Relaxed structures from a DFT study of the ligand transfer F* + SiCl3(CH3) → Cl* + SiFCl2(CH3), which hands Cl to a top Zn atom (originally bonded to 4 F and 1 O) on fluorinated wurtzite ZnO(10-10), with 11.9 F per nm²

They can include metastable forms and reference structures, such as a clean host or a free molecule. Learned potentials proposed many of the starting structures, and made any amorphous part.

A slab (CCl3F32H3O48SiZn64), relaxed in r2SCAN+rVV10 with the first 72 atoms held:
152
Lattice="12.232 0 0 -5.4269 10.9622 0 0 0 30" pbc="T T F"
F 7.604 2.604 6
F 3.189 5.344 6
F -1.225 8.085 6
F 6.592 10.825 6
F 5.708 0.108 6.566
F 1.293 2.848 6.566
F 9.11 5.589 6.566
F 4.696 8.329 6.566
Zn 0.763 1.065 7.164
Zn 8.58 3.806 7.164
Zn 4.166 6.546 7.164
Zn -0.249 9.287 7.164
Zn 6.806 1.475 7.353
Zn 2.391 4.216 7.353
Zn -2.023 6.957 7.353
Zn 5.794 9.697 7.353
O 2.419 0.333 7.753
O 10.237 3.073 7.753
O 5.822 5.814 7.753
O 1.407 8.554 7.753
F 8.484 0.379 7.923
F 4.069 3.119 7.923
F -0.345 5.86 7.923
F 7.472 8.6 7.923
O 11.643 0.29 8.563
Zn 10.093 1.431 8.645
O 7.228 3.031 8.563
Zn 5.678 4.171 8.645
O 2.813 5.771 8.563
Zn 1.264 6.912 8.645
O -1.601 8.512 8.563
Zn -3.151 9.652 8.645
Zn 3.641 1.34 8.679
Zn -0.774 4.081 8.679
Zn 7.043 6.822 8.679
Zn 2.629 9.562 8.679
F 5.519 0.695 8.988
F 1.105 3.436 8.988
F 8.922 6.176 8.988
F 4.507 8.917 8.988
Zn 12.2 0.006 10.413
Zn 7.785 2.747 10.413
Zn 3.371 5.487 10.413
Zn -1.044 8.228 10.413
O 9.46 1.704 10.505
O 5.045 4.444 10.505
O 0.63 7.185 10.505
O -3.784 9.925 10.505
O 3.331 1.725 10.573
O -1.083 4.466 10.573
O 6.734 7.206 10.573
O 2.319 9.947 10.573
Zn 6.114 0.017 10.766
Zn 1.699 2.757 10.766
Zn -2.716 5.498 10.766
Zn 5.102 8.238 10.766
Zn 9.171 0.023 11.44
Zn 10.832 2.724 11.447
Zn 4.756 2.763 11.44
Zn 0.342 5.504 11.44
Zn 6.417 5.465 11.447
Zn -4.073 8.244 11.44
Zn 2.002 8.205 11.447
Zn -2.412 10.946 11.447
O 0.27 1.677 11.48
O 6.446 1.766 11.519
O 8.087 4.417 11.48
O 2.031 4.507 11.519
O -2.384 7.247 11.519
O 3.673 7.158 11.48
O -0.742 9.898 11.48
O 5.433 9.988 11.519
O 2.482 0.294 13.34
O 8.661 0.386 13.307
Zn 0.8 1.327 13.346
O 10.303 3.035 13.344
O 4.247 3.131 13.308
Zn 8.614 4.061 13.343
O 5.881 5.776 13.343
O -0.157 5.874 13.311
Zn 4.193 6.805 13.349
O 1.474 8.508 13.349
O 7.657 8.606 13.309
Zn -0.204 9.551 13.343
Zn 6.984 1.408 13.375
Zn 2.568 4.153 13.378
Zn -1.838 6.891 13.375
Zn 5.982 9.627 13.37
Zn 3.912 1.379 14.051
Zn -0.498 4.124 14.055
Zn 7.322 6.854 14.051
Zn 2.903 9.597 14.052
O 5.551 0.342 14.214
O 1.135 3.079 14.213
O 8.956 5.813 14.192
O 4.543 8.563 14.203
O 11.676 0.333 14.328
O 7.261 3.072 14.336
O 2.841 5.817 14.344
O -1.551 8.559 14.327
Zn 10 1.363 14.411
Zn 5.583 4.108 14.42
Zn -3.234 9.582 14.418
Zn 1.16 6.849 14.452
F 3.323 2.043 15.834
F -1.076 4.827 15.828
F 6.729 7.512 15.838
F 2.3 10.262 15.836
Zn 1.438 2.704 16.109
Zn 9.268 5.441 16.09
Zn 4.856 8.184 16.091
Zn 0.416 10.925 16.109
Zn 0.082 0.046 16.175
Zn 7.904 2.791 16.184
Zn 3.475 5.528 16.197
Zn -0.928 8.293 16.191
O 9.444 1.636 16.262
O 5.032 4.39 16.274
O 0.611 7.144 16.313
O -3.799 9.876 16.256
F -2.608 7.27 16.738
F 6.296 1.73 16.889
F 1.854 4.477 16.873
F 5.268 9.958 16.88
O 0.249 1.684 17.069
O 8.06 4.446 17.05
O 3.668 7.18 17.058
O -0.804 9.945 17.069
Zn 9.015 0.079 17.462
Zn 4.63 2.836 17.48
Zn 0.188 5.583 17.539
Zn 8.017 8.325 17.482
Zn 10.811 2.377 17.643
Zn 6.397 5.182 17.631
Zn -2.464 10.682 17.646
Zn 2.011 7.893 17.664
F -0.919 4.163 18.226
F 3.522 1.489 18.269
F 6.945 6.94 18.277
F 2.506 9.678 18.269
F 9.8 1.22 18.824
F 5.487 3.945 18.823
F 1.205 6.584 18.836
F -3.47 9.513 18.818
H 8.871 3.99 19.35
Cl -1.844 6.866 19.627
C 8.693 4.261 20.391
H 7.731 4.774 20.456
H 8.643 3.353 20.994
Si -2.209 5.367 21.005
Cl -0.462 4.387 21.353
Cl -2.774 6.297 22.724

A slab (CCl3F32H3O48SiZn64), relaxed in r2SCAN+rVV10 with the first 72 atoms held:
152
Lattice="12.232 0 0 -5.4269 10.9622 0 0 0 30" pbc="T T F"
F 7.604 2.604 6
F 3.189 5.344 6
F -1.225 8.085 6
F 6.592 10.825 6
F 5.708 0.108 6.566
F 1.293 2.848 6.566
F 9.11 5.589 6.566
F 4.696 8.329 6.566
Zn 0.763 1.065 7.164
Zn 8.58 3.806 7.164
Zn 4.166 6.546 7.164
Zn -0.249 9.287 7.164
Zn 6.806 1.475 7.353
Zn 2.391 4.216 7.353
Zn -2.023 6.957 7.353
Zn 5.794 9.697 7.353
O 2.419 0.333 7.753
O 10.237 3.073 7.753
O 5.822 5.814 7.753
O 1.407 8.554 7.753
F 8.484 0.379 7.923
F 4.069 3.119 7.923
F -0.345 5.86 7.923
F 7.472 8.6 7.923
O 11.643 0.29 8.563
Zn 10.093 1.431 8.645
O 7.228 3.031 8.563
Zn 5.678 4.171 8.645
O 2.813 5.771 8.563
Zn 1.264 6.912 8.645
O -1.601 8.512 8.563
Zn -3.151 9.652 8.645
Zn 3.641 1.34 8.679
Zn -0.774 4.081 8.679
Zn 7.043 6.822 8.679
Zn 2.629 9.562 8.679
F 5.519 0.695 8.988
F 1.105 3.436 8.988
F 8.922 6.176 8.988
F 4.507 8.917 8.988
Zn 12.2 0.006 10.413
Zn 7.785 2.747 10.413
Zn 3.371 5.487 10.413
Zn -1.044 8.228 10.413
O 9.46 1.704 10.505
O 5.045 4.444 10.505
O 0.63 7.185 10.505
O -3.784 9.925 10.505
O 3.331 1.725 10.573
O -1.083 4.466 10.573
O 6.734 7.206 10.573
O 2.319 9.947 10.573
Zn 6.114 0.017 10.766
Zn 1.699 2.757 10.766
Zn -2.716 5.498 10.766
Zn 5.102 8.238 10.766
Zn 9.171 0.023 11.44
Zn 10.832 2.724 11.447
Zn 4.756 2.763 11.44
Zn 0.342 5.504 11.44
Zn 6.417 5.465 11.447
Zn -4.073 8.244 11.44
Zn 2.002 8.205 11.447
Zn -2.412 10.946 11.447
O 0.27 1.677 11.48
O 6.446 1.766 11.519
O 8.087 4.417 11.48
O 2.031 4.507 11.519
O -2.384 7.247 11.519
O 3.673 7.158 11.48
O -0.742 9.898 11.48
O 5.433 9.988 11.519
O 2.48 0.296 13.338
O 8.665 0.387 13.309
Zn 0.797 1.331 13.348
O 10.304 3.034 13.348
O 4.249 3.131 13.309
Zn 8.615 4.058 13.343
O 5.884 5.772 13.344
O -0.157 5.869 13.317
Zn 4.197 6.801 13.346
O 1.475 8.509 13.348
O 7.657 8.608 13.307
Zn -0.201 9.553 13.341
Zn 6.986 1.406 13.374
Zn 2.568 4.15 13.378
Zn -1.834 6.894 13.372
Zn 5.981 9.628 13.371
Zn 3.914 1.377 14.048
Zn 7.325 6.853 14.043
Zn 2.908 9.596 14.05
Zn -0.504 4.125 14.07
O 5.553 0.341 14.215
O 1.132 3.081 14.217
O 8.961 5.813 14.182
O 4.544 8.558 14.2
O 11.672 0.335 14.326
O 7.264 3.067 14.335
O 2.845 5.815 14.342
O -1.551 8.562 14.322
Zn 9.997 1.367 14.423
Zn 5.588 4.104 14.426
Zn 1.168 6.849 14.444
Zn -3.235 9.585 14.415
F 3.32 2.027 15.833
F 6.736 7.522 15.826
F 2.307 10.261 15.835
F -1.092 4.802 15.863
Zn 1.437 2.696 16.111
Zn 9.25 5.454 16.083
Zn 4.858 8.167 16.087
Zn 0.42 10.925 16.11
Zn 0.077 0.046 16.173
Zn 7.902 2.791 16.189
Zn 3.49 5.522 16.192
Zn -0.928 8.295 16.182
O 9.444 1.64 16.28
O 5.035 4.379 16.278
O 0.609 7.14 16.304
O -3.799 9.881 16.252
F -2.617 7.284 16.717
F 6.296 1.727 16.894
F 1.872 4.47 16.869
F 5.272 9.943 16.866
O 8.037 4.459 17.023
O 0.246 1.68 17.069
O 3.66 7.177 17.055
O -0.798 9.941 17.07
Zn 9.024 0.06 17.459
Zn 4.623 2.829 17.475
Zn 0.205 5.575 17.506
Zn 8.004 8.329 17.473
Zn -2.464 10.678 17.636
Zn 10.809 2.375 17.669
Zn 6.401 5.169 17.679
Zn 2.004 7.89 17.659
F 3.514 1.484 18.269
F -0.786 4.118 18.282
F 6.915 6.957 18.266
F 2.495 9.672 18.268
F 9.879 1.129 18.825
F 5.46 3.933 18.833
F 1.183 6.588 18.839
F -3.461 9.5 18.812
Cl -1.918 6.796 19.555
Cl 8.777 3.922 20.195
H -0.082 4.142 20.609
Si -2.184 5.318 20.969
C -0.574 4.597 21.467
H 0.07 5.379 21.873
H -0.734 3.837 22.234
Cl 9.118 6.203 22.549

A slab (CCl3F32H3O48SiZn64), relaxed in r2SCAN+rVV10 with the first 72 atoms held:
152
Lattice="12.232 0 0 -5.4269 10.9622 0 0 0 30" pbc="T T F"
F 7.604 2.604 6
F 3.189 5.344 6
F -1.225 8.085 6
F 6.592 10.825 6
F 5.708 0.108 6.566
F 1.293 2.848 6.566
F 9.11 5.589 6.566
F 4.696 8.329 6.566
Zn 0.763 1.065 7.164
Zn 8.58 3.806 7.164
Zn 4.166 6.546 7.164
Zn -0.249 9.287 7.164
Zn 6.806 1.475 7.353
Zn 2.391 4.216 7.353
Zn -2.023 6.957 7.353
Zn 5.794 9.697 7.353
O 2.419 0.333 7.753
O 10.237 3.073 7.753
O 5.822 5.814 7.753
O 1.407 8.554 7.753
F 8.484 0.379 7.923
F 4.069 3.119 7.923
F -0.345 5.86 7.923
F 7.472 8.6 7.923
O 11.643 0.29 8.563
Zn 10.093 1.431 8.645
O 7.228 3.031 8.563
Zn 5.678 4.171 8.645
O 2.813 5.771 8.563
Zn 1.264 6.912 8.645
O -1.601 8.512 8.563
Zn -3.151 9.652 8.645
Zn 3.641 1.34 8.679
Zn -0.774 4.081 8.679
Zn 7.043 6.822 8.679
Zn 2.629 9.562 8.679
F 5.519 0.695 8.988
F 1.105 3.436 8.988
F 8.922 6.176 8.988
F 4.507 8.917 8.988
Zn 12.2 0.006 10.413
Zn 7.785 2.747 10.413
Zn 3.371 5.487 10.413
Zn -1.044 8.228 10.413
O 9.46 1.704 10.505
O 5.045 4.444 10.505
O 0.63 7.185 10.505
O -3.784 9.925 10.505
O 3.331 1.725 10.573
O -1.083 4.466 10.573
O 6.734 7.206 10.573
O 2.319 9.947 10.573
Zn 6.114 0.017 10.766
Zn 1.699 2.757 10.766
Zn -2.716 5.498 10.766
Zn 5.102 8.238 10.766
Zn 9.171 0.023 11.44
Zn 10.832 2.724 11.447
Zn 4.756 2.763 11.44
Zn 0.342 5.504 11.44
Zn 6.417 5.465 11.447
Zn -4.073 8.244 11.44
Zn 2.002 8.205 11.447
Zn -2.412 10.946 11.447
O 0.27 1.677 11.48
O 6.446 1.766 11.519
O 8.087 4.417 11.48
O 2.031 4.507 11.519
O -2.384 7.247 11.519
O 3.673 7.158 11.48
O -0.742 9.898 11.48
O 5.433 9.988 11.519
O 2.487 0.294 13.345
O 8.662 0.392 13.308
Zn 0.797 1.317 13.341
O 10.295 3.033 13.34
O 4.259 3.128 13.317
Zn 8.607 4.062 13.348
O -0.16 5.868 13.31
Zn 4.21 6.811 13.343
O 1.469 8.514 13.344
O 7.654 8.61 13.307
Zn -0.213 9.549 13.347
Zn 6.981 1.412 13.379
Zn 2.576 4.145 13.373
O 5.888 5.766 13.351
Zn -1.838 6.885 13.37
Zn 5.982 9.638 13.371
Zn -0.499 4.115 14.045
Zn 7.319 6.858 14.047
Zn 2.901 9.599 14.049
Zn 3.913 1.381 14.068
O 5.549 0.338 14.217
O 1.134 3.07 14.188
O 8.955 5.819 14.203
O 4.545 8.571 14.192
O 11.683 0.333 14.348
O 7.255 3.076 14.345
O 2.864 5.811 14.318
O -1.573 8.555 14.324
Zn 10 1.366 14.419
Zn 1.187 6.838 14.422
Zn -3.247 9.59 14.418
Zn 5.576 4.109 14.455
F 3.314 2.058 15.849
F -1.104 4.756 15.832
F 6.726 7.536 15.831
F 2.321 10.268 15.836
Zn 1.425 2.695 16.083
Zn 9.254 5.431 16.091
Zn 4.85 8.211 16.088
Zn 0.43 10.918 16.11
Zn 0.093 0.063 16.204
Zn 7.895 2.79 16.198
Zn 3.487 5.543 16.185
Zn -0.936 8.257 16.165
O 9.45 1.653 16.269
O 5.02 4.39 16.321
O 0.606 7.123 16.262
O -3.793 9.869 16.273
F 1.798 4.526 16.721
F 6.286 1.727 16.873
F -2.549 7.204 16.871
F 5.284 9.964 16.902
O 3.581 7.234 16.976
O 0.235 1.716 17.079
O 8.058 4.443 17.067
O -0.743 9.883 17.07
Zn 9.03 0.1 17.474
Zn 4.613 2.823 17.528
Zn 0.194 5.577 17.467
Zn 8.016 8.297 17.458
Zn 1.949 7.94 17.639
Zn 10.8 2.445 17.651
Zn 6.405 5.152 17.695
Zn -2.411 10.59 17.654
F 3.602 1.371 18.262
F -0.899 4.222 18.275
F 6.92 6.944 18.264
F 2.507 9.703 18.275
F 9.839 1.232 18.824
F 0.977 6.74 18.829
F -3.376 9.382 18.824
F 5.583 3.841 18.858
Cl 2.408 3.841 19.58
Cl 4.221 6.601 20.034
Si 3.151 5.148 20.992
H 1.119 6.437 21.263
C 1.758 5.869 21.94
Cl 4.418 4.095 22.182
H 1.173 5.073 22.404
H 2.137 6.529 22.721
